Relaxed surfaces of BiCu3Fe4O12 (Im-3)

Miller indices refer to the conventional cell with roughly a = 7.4 Å. A slab's termination, or an adsorbate's site, needn't be the most stable one. Unless it was free, the lattice is the bulk crystal's, which may come from another functional.

A (110) slab (4 Bi, 12 Cu, 16 Fe and 48 O atoms), relaxed in r2SCAN+U with the first 32 atoms held:
80
Lattice="7.4079 0 0 0 10.4763 0 0 0 24.1718" pbc="T T F"
O 0 4.474 10.622
O 3.704 9.712 10.622
Fe 1.852 0 10.725
Fe 5.556 0 10.725
Cu 0 2.619 10.725
Cu 3.704 2.619 10.725
Fe 1.852 5.238 10.725
Fe 5.556 5.238 10.725
Cu 0 7.857 10.725
Cu 3.704 7.857 10.725
O 0 0.765 10.828
O 3.704 6.003 10.828
O 2.466 3.598 11.704
O 4.942 3.598 11.704
O 1.238 8.836 11.704
O 6.169 8.836 11.704
O 2.32 0.876 12.468
O 5.088 0.876 12.468
O 1.384 6.114 12.468
O 6.024 6.114 12.468
O 0 2.516 12.579
O 3.704 7.754 12.579
Bi 0 0 13.344
Cu 3.704 0 13.344
Fe 1.852 2.619 13.344
Fe 5.556 2.619 13.344
Cu 0 5.238 13.344
Bi 3.704 5.238 13.344
Fe 1.852 7.857 13.344
Fe 5.556 7.857 13.344
O 3.704 2.722 14.108
O 0 7.96 14.108
O 1.407 1.142 7.253
O 6.001 1.142 7.253
O 2.297 6.38 7.253
O 5.11 6.38 7.253
O 3.704 2.508 7.464
O 0 7.746 7.464
Cu 0 0.206 8.04
Bi 3.704 0.453 7.973
Cu 3.704 5.444 8.04
Bi 0 5.691 7.973
Fe 1.852 2.712 8.244
Fe 5.556 2.712 8.244
Fe 1.852 7.95 8.244
Fe 5.556 7.95 8.244
O 0 2.746 8.888
O 2.309 4.479 8.883
O 5.099 4.479 8.883
O 3.704 7.984 8.888
O 1.395 9.717 8.883
O 6.013 9.717 8.883
O 2.482 1.637 9.76
O 4.926 1.637 9.76
O 1.222 6.875 9.76
O 6.186 6.875 9.76
O 1.353 4.335 14.194
O 6.055 4.335 14.194
O 2.351 9.573 14.194
O 5.057 9.573 14.194
O 1.257 1.504 14.966
O 6.151 1.504 14.966
O 2.447 6.742 14.966
O 4.961 6.742 14.966
Cu 0 2.495 15.905
Fe 1.686 5.11 15.943
Fe 5.721 5.11 15.943
Cu 3.704 7.733 15.905
Fe 2.018 10.348 15.943
Fe 5.39 10.348 15.943
Cu 3.704 2.718 16.018
O 3.704 4.549 15.995
Cu 0 7.956 16.018
O 0 9.787 15.995
O 3.704 0.869 16.262
O 0 6.107 16.262
O 1.351 3.432 16.722
O 6.057 3.432 16.722
O 2.353 8.67 16.722
O 5.055 8.67 16.722

A (100) slab (4 Bi, 12 Cu, 16 Fe and 48 O atoms), relaxed in r2SCAN+U:
80
Lattice="7.4079 0 0 0 7.4079 0 0 0 29.2758" pbc="T T F"
O 2.071 3.577 7.14
Fe 1.728 1.867 7.489
O 0.48 6.464 7.638
O 7.359 1.465 7.834
O 6.706 4.022 7.864
Fe 1.084 4.829 8.196
Bi 4.51 4.283 8.398
O 2.373 1.158 9.047
O 2.718 5.784 9.041
Cu 7.401 0.051 9.053
Cu 6.838 2.711 9.076
O 5.156 6.2 9.076
Cu 3.752 7.368 9.078
O 4.819 1.435 9.156
O 1.433 3.748 9.992
O 5.697 3.714 10.191
O 7.259 1.397 10.371
O 0.072 6.159 10.375
Fe 1.899 2.04 10.789
Fe 1.942 5.431 10.9
Fe 5.242 1.826 11.005
Fe 5.574 5.622 11.005
O 2.217 0.02 11.497
O 3.565 2.476 11.588
O 3.727 5.019 11.559
O 4.954 7.4 11.55
Bi 0.242 0.14 12.748
O 1.177 2.292 12.716
O 1.246 5.021 12.746
O 6.081 2.348 12.77
Cu 7.363 3.68 12.773
O 6.147 5.052 12.774
Cu 3.576 7.403 12.774
Cu 3.658 3.754 12.895
O 2.181 0.022 13.991
O 4.912 0.014 14.057
O 3.643 2.505 14.255
O 3.662 4.985 14.27
Fe 5.48 1.808 14.606
Fe 5.537 5.642 14.555
Fe 1.833 1.938 14.72
Fe 1.776 5.512 14.67
O 7.366 1.281 15.006
O 7.347 6.209 15.02
O 1.208 3.718 15.218
O 5.885 3.726 15.284
Cu 7.362 0.051 16.381
O 2.443 1.348 16.501
O 4.95 1.317 16.53
Cu 7.28 3.699 16.502
Bi 3.946 3.844 16.528
O 2.377 6.052 16.506
Cu 3.659 7.384 16.503
O 4.881 5.996 16.56
O 0.023 1.315 17.716
O 1.25 3.696 17.726
O 7.269 6.18 17.688
O 5.92 3.724 17.779
Fe 1.87 1.918 18.271
Fe 1.538 5.53 18.271
Fe 5.646 1.727 18.376
Fe 5.603 5.744 18.487
O 3.776 2.455 18.901
O 3.555 5.101 18.905
O 1.993 0.01 19.084
O 5.137 0.044 19.284
O 1.115 5.139 20.12
O 6.422 2.08 20.235
O 1.452 2.496 20.199
Cu 0.048 3.664 20.198
Cu 3.697 3.755 20.223
O 6.077 4.862 20.229
Cu 3.134 6.415 20.199
Bi 0.806 0.579 20.878
Fe 4.788 1.125 21.08
O 3.003 0.318 21.412
O 3.655 5.169 21.442
O 4.184 2.76 21.637
Fe 5.432 5.571 21.787
O 5.775 7.281 22.136

A (211) slab (8 Bi, 24 Cu, 32 Fe and 96 O atoms), relaxed in r2SCAN+U with the first 62 atoms held:
160
Lattice="10.4763 0 0 0 12.8308 0 0 0 26.7404" pbc="T T F"
O 2.516 3.653 11.32
O 2.516 10.068 11.32
O 4.362 5.791 11.504
O 4.362 12.207 11.504
O 6.878 0.624 11.945
O 6.878 7.04 11.945
O 0.765 2.223 12.332
O 9.601 6.331 12.267
O 0.765 8.638 12.332
O 9.601 12.747 12.267
Cu 2.619 2.138 12.391
Cu 7.857 2.138 12.391
Fe 2.619 5.346 12.391
Fe 7.857 5.346 12.391
Cu 2.619 8.554 12.391
Cu 7.857 8.554 12.391
Fe 2.619 11.762 12.391
Fe 7.857 11.762 12.391
O 4.474 2.054 12.451
O 6.114 4.361 12.515
O 4.474 8.47 12.451
O 6.114 10.777 12.515
O 8.836 3.653 12.837
O 8.836 10.068 12.837
O 0.876 4.901 13.279
O 0.876 11.317 13.279
O 2.722 0.624 13.462
O 2.722 7.04 13.462
O 3.598 4.361 13.839
O 3.598 10.777 13.839
Cu 0 0 13.903
Bi 5.238 0 13.903
Fe 0 3.208 13.903
Fe 5.238 3.208 13.903
Cu 0 6.415 13.903
Bi 5.238 6.415 13.903
Fe 0 9.623 13.903
Fe 5.238 9.623 13.903
O 6.878 2.054 13.967
O 6.878 8.47 13.967
O 7.754 5.791 14.345
O 7.754 12.207 14.345
O 9.601 1.514 14.528
O 9.601 7.93 14.528
O 1.64 2.763 14.969
O 1.64 9.178 14.969
O 4.362 2.054 15.292
O 4.362 8.47 15.292
Fe 2.619 1.069 15.415
Fe 7.857 1.069 15.415
Cu 2.619 4.277 15.415
Cu 7.857 4.277 15.415
O 6.003 4.361 15.356
Fe 2.619 7.485 15.415
Fe 7.857 7.485 15.415
Cu 2.619 10.692 15.415
Cu 7.857 10.692 15.415
O 6.003 10.777 15.356
O 0.876 0.084 15.539
O 9.712 4.193 15.475
O 0.876 6.5 15.539
O 9.712 10.608 15.475
O 0.107 0.509 6.965
O 0.107 6.924 6.965
O 3.761 6.256 7.699
O 3.761 12.672 7.699
Cu 10.225 2.068 7.801
O 6.592 4.028 7.843
Cu 10.225 8.483 7.801
O 6.592 10.443 7.843
Fe 0.03 5.429 7.934
Fe 0.03 11.844 7.934
Bi 5.557 2.044 8.095
O 9.518 3.805 8.147
Bi 5.557 8.459 8.095
O 9.518 10.221 8.147
Fe 5.183 5.208 8.185
Fe 5.183 11.624 8.185
O 7.783 1.536 8.286
O 7.783 7.951 8.286
O 1.692 4.828 8.72
O 1.692 11.243 8.72
Fe 7.971 3.314 9.225
Cu 2.675 6.328 9.21
Fe 7.971 9.729 9.225
Cu 2.675 12.744 9.21
O 6.045 0.081 9.314
O 0.906 2.194 9.343
O 4.23 4.011 9.253
O 6.045 6.496 9.314
O 0.906 8.61 9.343
O 4.23 10.427 9.253
Cu 7.891 0.049 9.398
Cu 7.891 6.464 9.398
Fe 2.514 3.152 9.491
O 9.734 6.338 9.494
Fe 2.514 9.567 9.491
O 9.734 12.753 9.494
O 3.617 1.461 9.664
O 3.617 7.876 9.664
O 6.111 2.656 10.154
O 6.111 9.071 10.154
O 7.96 4.906 10.404
O 7.96 11.321 10.404
Fe 0.037 1.221 10.825
O 8.826 2.254 10.768
O 1.629 6.296 10.844
Fe 0.037 7.636 10.825
O 8.826 8.67 10.768
O 1.629 12.711 10.844
Fe 5.195 1.033 10.948
Cu 5.194 4.189 10.9
Fe 5.195 7.448 10.948
Cu 5.194 10.604 10.9
Bi 10.428 4.526 11.041
Bi 10.428 10.942 11.041
O 3.602 5.8 15.854
O 3.602 12.215 15.854
O 6.141 0.523 16.255
O 6.141 6.938 16.255
O 7.863 2.764 16.402
O 7.863 9.18 16.402
O 8.904 0.091 16.891
Cu 5.32 2.028 16.907
O 8.904 6.506 16.891
Cu 5.32 8.444 16.907
O 1.664 4.208 16.964
O 1.664 10.623 16.964
Fe 10.389 5.102 17.056
Fe 5.221 5.313 17.104
Fe 10.389 11.517 17.056
Fe 5.221 11.729 17.104
Bi 0.013 1.724 17.197
Bi 0.013 8.139 17.197
O 4.516 3.553 17.526
O 4.516 9.969 17.526
O 2.44 1.601 17.572
O 2.44 8.016 17.572
Fe 2.809 3.395 18.225
O 6.901 4.998 18.167
Fe 2.809 9.81 18.225
O 6.901 11.414 18.167
Cu 7.694 0.299 18.335
Fe 7.796 3.305 18.27
O 9.42 4.044 18.321
O 0.683 6.395 18.336
Cu 7.694 6.714 18.335
Fe 7.796 9.72 18.27
O 9.42 10.459 18.321
O 0.683 12.811 18.336
O 6.365 2.023 18.434
O 4.337 6.339 18.362
Cu 2.536 6.351 18.441
O 6.365 8.438 18.434
Cu 2.536 12.767 18.441
O 4.337 12.754 18.362
O 8.659 1.736 18.83
O 8.659 8.152 18.83
O 2.57 4.761 19.347
O 2.57 11.176 19.347

A (111) slab (6 Bi, 18 Cu, 24 Fe and 72 O atoms), relaxed in r2SCAN+U with the first 50 atoms held:
120
Lattice="10.4763 0 0 5.2382 9.0728 0 0 0 27.3751" pbc="T T F"
O 6.003 1.572 11.423
O 3.598 3.088 11.423
O 6.114 4.413 11.423
Cu 2.619 1.512 11.507
Cu 7.857 1.512 11.507
Cu 5.238 6.049 11.507
Bi 10.476 6.049 11.507
O 9.712 1.453 11.591
O 14.839 7.684 11.591
O 6.878 9.009 11.591
O 8.836 4.09 12.131
O 12.992 5.607 12.131
O 9.601 8.448 12.131
Fe 5.238 3.024 12.576
Fe 10.476 3.024 12.576
Fe 7.857 7.561 12.576
Fe 13.095 7.561 12.576
O 7.96 0.441 13.021
O 1.64 1.958 13.021
O 6.114 6.673 13.021
Bi 0 0 13.645
Cu 5.238 0 13.645
Cu 2.619 4.536 13.645
Cu 7.857 4.536 13.645
O 11.241 4.596 13.561
O 8.836 6.113 13.561
O 11.352 7.437 13.561
O 4.362 1.636 13.73
O 6.878 2.96 13.73
O 4.474 4.477 13.73
O 9.601 2.4 14.27
O 14.074 7.115 14.27
O 7.754 8.631 14.27
Fe 2.619 1.512 14.715
Fe 7.857 1.512 14.715
Fe 5.238 6.049 14.715
Fe 10.476 6.049 14.715
O 6.114 0.625 15.16
O 2.722 3.466 15.16
O 6.878 4.982 15.16
O 8.836 0.064 15.7
O 0.876 1.388 15.7
O 6.003 7.62 15.7
Bi 5.238 3.024 15.784
Cu 10.476 3.024 15.784
Cu 7.857 7.561 15.784
Cu 13.095 7.561 15.784
O 9.601 4.66 15.868
O 12.117 5.984 15.868
O 9.712 7.501 15.868
Bi 0 0 7.493
O 9.355 2.144 7.668
O 14.419 7.03 7.668
O 7.655 8.972 7.668
Fe 2.588 1.508 8.578
Fe 7.876 1.487 8.578
Fe 10.476 6.049 8.637
Fe 5.25 6.078 8.578
O 6.106 0.988 8.691
O 3.041 3.291 8.691
O 6.567 4.794 8.691
O 9.386 4.61 9.099
O 12.267 5.823 9.099
O 9.776 7.712 9.099
O 11.239 1.366 9.189
Cu 10.283 2.99 9.183
Cu 13.222 7.411 9.183
O 6.04 7.73 9.189
Cu 7.924 7.745 9.183
O 14.15 9.05 9.189
Bi 5.238 3.024 9.553
O 3.609 0.961 10.062
O 7.84 2.645 10.062
O 4.266 5.467 10.062
Fe 13.022 4.451 10.298
Fe 7.82 4.643 10.298
Fe 10.587 9.052 10.298
Fe 0 0 10.543
O 11.258 3.701 10.738
O 8.052 6.546 10.738
O 12.119 7.899 10.738
O 3.587 1.028 16.403
O 7.792 2.592 16.403
O 4.335 5.452 16.403
Fe 7.955 4.529 16.827
Fe 13.053 4.625 16.827
Fe 10.421 8.991 16.827
Fe 0 0 17.003
O 11.401 3.572 17.255
O 7.869 6.486 17.255
O 12.159 8.087 17.255
O 5.947 1.682 17.759
O 3.722 3.081 17.759
O 6.046 4.309 17.759
Cu 2.711 1.581 17.948
Cu 7.752 1.558 17.948
Cu 5.251 5.935 17.948
O 1.658 0.054 18.092
O 9.6 1.409 18.092
O 4.456 7.61 18.092
O 8.87 4.049 18.615
O 13.011 5.657 18.615
Bi 10.476 6.049 18.615
O 9.547 8.44 18.615
Fe 10.514 2.887 18.825
Fe 7.719 7.596 18.825
Fe 13.195 7.662 18.825
Fe 5.238 3.024 19.064
O 7.578 0.472 19.437
O 1.858 2.274 19.437
O 6.279 6.327 19.437
Cu 5.701 0.048 19.721
Cu 2.429 4.111 19.721
Cu 7.584 4.913 19.721
O 11.128 4.366 19.935
O 8.693 6.325 19.935
O 11.608 7.455 19.935
O 4.845 1.595 20.002
O 6.673 3.398 20.002
O 4.197 4.08 20.002

A (111) slab (6 Bi, 18 Cu, 24 Fe and 72 O atoms), relaxed in r2SCAN+U with the first 50 atoms held:
120
Lattice="10.4763 0 0 5.2382 9.0728 0 0 0 27.3751" pbc="T T F"
O 6.003 1.572 11.423
O 3.598 3.088 11.423
O 6.114 4.413 11.423
Cu 2.619 1.512 11.507
Cu 7.857 1.512 11.507
Cu 5.238 6.049 11.507
Bi 10.476 6.049 11.507
O 9.712 1.453 11.591
O 14.839 7.684 11.591
O 6.878 9.009 11.591
O 8.836 4.09 12.131
O 12.992 5.607 12.131
O 9.601 8.448 12.131
Fe 5.238 3.024 12.576
Fe 10.476 3.024 12.576
Fe 7.857 7.561 12.576
Fe 13.095 7.561 12.576
O 7.96 0.441 13.021
O 1.64 1.958 13.021
O 6.114 6.673 13.021
Bi 0 0 13.645
Cu 5.238 0 13.645
Cu 2.619 4.536 13.645
Cu 7.857 4.536 13.645
O 11.241 4.596 13.561
O 8.836 6.113 13.561
O 11.352 7.437 13.561
O 4.362 1.636 13.73
O 6.878 2.96 13.73
O 4.474 4.477 13.73
O 9.601 2.4 14.27
O 14.074 7.115 14.27
O 7.754 8.631 14.27
Fe 2.619 1.512 14.715
Fe 7.857 1.512 14.715
Fe 5.238 6.049 14.715
Fe 10.476 6.049 14.715
O 6.114 0.625 15.16
O 2.722 3.466 15.16
O 6.878 4.982 15.16
O 8.836 0.064 15.7
O 0.876 1.388 15.7
O 6.003 7.62 15.7
Bi 5.238 3.024 15.784
Cu 10.476 3.024 15.784
Cu 7.857 7.561 15.784
Cu 13.095 7.561 15.784
O 9.601 4.66 15.868
O 12.117 5.984 15.868
O 9.712 7.501 15.868
Bi 0 0 7.485
O 9.325 2.137 7.629
O 14.439 7.007 7.629
O 7.665 9.002 7.629
Fe 10.476 6.049 8.44
Fe 2.576 1.5 8.577
Fe 7.889 1.481 8.577
Fe 5.249 6.092 8.577
O 6.109 0.973 8.707
O 3.026 3.296 8.707
O 6.579 4.804 8.707
O 9.436 4.709 9.074
O 12.157 5.817 9.074
O 9.837 7.62 9.074
O 11.238 1.363 9.182
Cu 10.274 3.005 9.175
Cu 13.213 7.395 9.175
O 6.038 7.732 9.182
Cu 7.942 7.746 9.175
O 14.153 9.051 9.182
Bi 5.238 3.024 9.549
O 3.612 0.937 10.06
O 7.859 2.66 10.06
O 4.244 5.476 10.06
Fe 13.007 4.428 10.303
Fe 7.808 4.667 10.303
Fe 10.614 9.05 10.303
Fe 0 0 10.525
O 11.252 3.722 10.787
O 8.073 6.54 10.787
O 12.104 7.884 10.787
O 3.588 1.028 16.408
O 7.792 2.593 16.408
O 4.335 5.451 16.408
Fe 7.953 4.531 16.818
Fe 13.052 4.622 16.818
Fe 10.424 8.992 16.818
Fe 0 0 16.995
O 11.4 3.576 17.257
O 7.873 6.485 17.257
O 12.156 8.085 17.257
O 5.949 1.683 17.765
O 3.721 3.079 17.765
O 6.045 4.311 17.765
Cu 2.711 1.578 17.952
Cu 7.755 1.559 17.952
Cu 5.249 5.936 17.952
O 1.658 0.049 18.094
O 9.604 1.412 18.094
O 4.452 7.612 18.094
O 8.873 4.047 18.619
O 13.011 5.661 18.619
Bi 10.476 6.049 18.598
O 9.544 8.438 18.619
Fe 10.513 2.89 18.825
Fe 7.723 7.596 18.825
Fe 13.193 7.659 18.825
Fe 5.238 3.024 19.064
O 7.58 0.466 19.438
O 1.852 2.275 19.438
O 6.283 6.331 19.438
Cu 5.699 0.047 19.719
Cu 2.43 4.114 19.719
Cu 7.586 4.912 19.719
O 11.128 4.366 19.928
O 8.694 6.325 19.928
O 11.607 7.454 19.928
O 4.843 1.595 20.003
O 6.673 3.397 20.003
O 4.198 4.081 20.003

A (100) slab (8 Bi, 24 Cu, 32 Fe and 96 O atoms), relaxed in r2SCAN+U with the first 64 atoms held:
160
Lattice="7.4079 0 0 0 14.8158 0 0 0 29.2758" pbc="T T F"
O 0 2.32 12.172
O 0 5.088 12.172
O 0 9.727 12.172
O 0 12.496 12.172
O 2.466 3.704 12.318
O 4.942 3.704 12.318
O 2.466 11.112 12.318
O 4.942 11.112 12.318
Fe 1.852 1.852 12.786
Fe 5.556 1.852 12.786
Fe 1.852 5.556 12.786
Fe 5.556 5.556 12.786
Fe 1.852 9.26 12.786
Fe 5.556 9.26 12.786
Fe 1.852 12.964 12.786
Fe 5.556 12.964 12.786
O 1.238 0 13.254
O 6.169 0 13.254
O 1.238 7.408 13.254
O 6.169 7.408 13.254
O 3.704 1.384 13.399
O 3.704 6.024 13.399
O 3.704 8.792 13.399
O 3.704 13.431 13.399
Cu 0 0 14.638
Cu 3.704 0 14.638
O 1.384 2.466 14.638
O 6.024 2.466 14.638
Cu 0 3.704 14.638
Bi 3.704 3.704 14.638
O 1.384 4.942 14.638
O 6.024 4.942 14.638
Cu 0 7.408 14.638
Cu 3.704 7.408 14.638
O 1.384 9.873 14.638
O 6.024 9.873 14.638
Cu 0 11.112 14.638
Bi 3.704 11.112 14.638
O 1.384 12.35 14.638
O 6.024 12.35 14.638
O 3.704 1.384 15.876
O 3.704 6.024 15.876
O 3.704 8.792 15.876
O 3.704 13.431 15.876
O 1.238 0 16.022
O 6.169 0 16.022
O 1.238 7.408 16.022
O 6.169 7.408 16.022
Fe 1.852 1.852 16.49
Fe 5.556 1.852 16.49
Fe 1.852 5.556 16.49
Fe 5.556 5.556 16.49
Fe 1.852 9.26 16.49
Fe 5.556 9.26 16.49
Fe 1.852 12.964 16.49
Fe 5.556 12.964 16.49
O 2.466 3.704 16.957
O 4.942 3.704 16.957
O 2.466 11.112 16.957
O 4.942 11.112 16.957
O 0 2.32 17.103
O 0 5.088 17.103
O 0 9.727 17.103
O 0 12.496 17.103
Bi 3.658 11.338 6.954
O 1.204 9.47 7.213
O 6.21 9.463 7.205
Cu 7.405 10.86 7.196
O 5.948 11.986 7.242
O 1.443 12.008 7.266
Cu 0.003 8.142 7.659
Cu 3.745 7.443 8.014
O 3.71 9.299 8.195
O 3.692 13.039 8.151
O 3.702 5.662 8.343
O 3.512 1.567 8.396
O 1.517 7.25 8.395
O 5.894 7.251 8.407
O 5.995 0.043 8.778
O 1.355 0.115 8.809
Fe 5.533 12.988 8.899
Fe 1.884 13.005 8.957
Fe 5.219 1.731 9.127
Fe 1.927 9.427 9.139
Fe 5.492 9.46 9.134
Fe 1.974 1.792 9.185
Fe 1.935 5.429 9.17
Fe 5.48 5.42 9.178
O 0.021 5.041 9.523
O 0.123 2.273 9.599
O 2.374 3.595 9.677
O 5.06 3.611 9.666
O 0.003 9.717 9.672
O 2.413 11.163 9.676
O 5.002 11.176 9.688
O 0.002 12.571 9.657
Bi 7.329 14.797 10.618
Cu 0.033 3.661 10.858
O 2.344 6.14 10.93
O 5.09 6.154 10.935
Cu 3.711 7.392 10.945
O 2.327 8.621 10.902
O 5.091 8.628 10.898
Cu 0.002 11.158 10.91
O 2.378 13.51 10.921
O 5.054 13.525 10.933
O 2.392 1.232 11.015
O 5.018 1.24 10.988
Cu 3.714 3.635 10.963
Cu 3.704 11.195 10.978
Cu 3.704 14.761 10.996
Bi 7.394 7.443 11.111
Bi 0.014 0.035 18.165
Cu 3.703 3.787 18.298
O 2.354 6.117 18.343
Cu 3.704 7.353 18.28
O 2.39 8.648 18.288
O 5.016 8.64 18.26
Cu 3.694 11.043 18.312
O 5.064 13.548 18.345
O 2.318 13.562 18.34
Cu 3.697 14.8 18.331
O 2.317 1.221 18.378
O 5.081 1.213 18.374
Cu 7.406 3.75 18.366
O 5.03 6.102 18.354
Cu 7.375 11.069 18.418
Bi 0.079 7.389 18.658
O 7.405 2.309 19.603
O 2.406 3.768 19.588
O 4.995 3.755 19.599
O 7.405 5.163 19.619
O 2.348 11.019 19.609
O 5.034 11.003 19.599
O 7.285 9.681 19.677
O 7.387 12.448 19.753
Fe 5.481 2.02 20.137
Fe 1.916 2.052 20.142
Fe 2.189 9.139 20.149
Fe 5.434 9.2 20.091
Fe 1.928 12.828 20.098
Fe 5.473 12.837 20.106
Fe 5.524 5.597 20.318
Fe 1.875 5.58 20.377
O 1.413 7.451 20.498
O 6.053 7.523 20.467
O 3.896 8.975 20.88
O 3.706 13.07 20.933
O 1.514 14.658 20.869
O 5.891 14.658 20.881
O 3.698 1.891 21.081
O 3.716 5.631 21.125
Cu 3.662 0.035 21.262
Cu 7.405 0.734 21.617
O 1.46 4.578 22.034
O 5.965 4.601 22.01
O 1.198 2.055 22.07
O 6.204 2.062 22.062
Cu 0.003 3.452 22.08
Bi 3.75 3.93 22.322
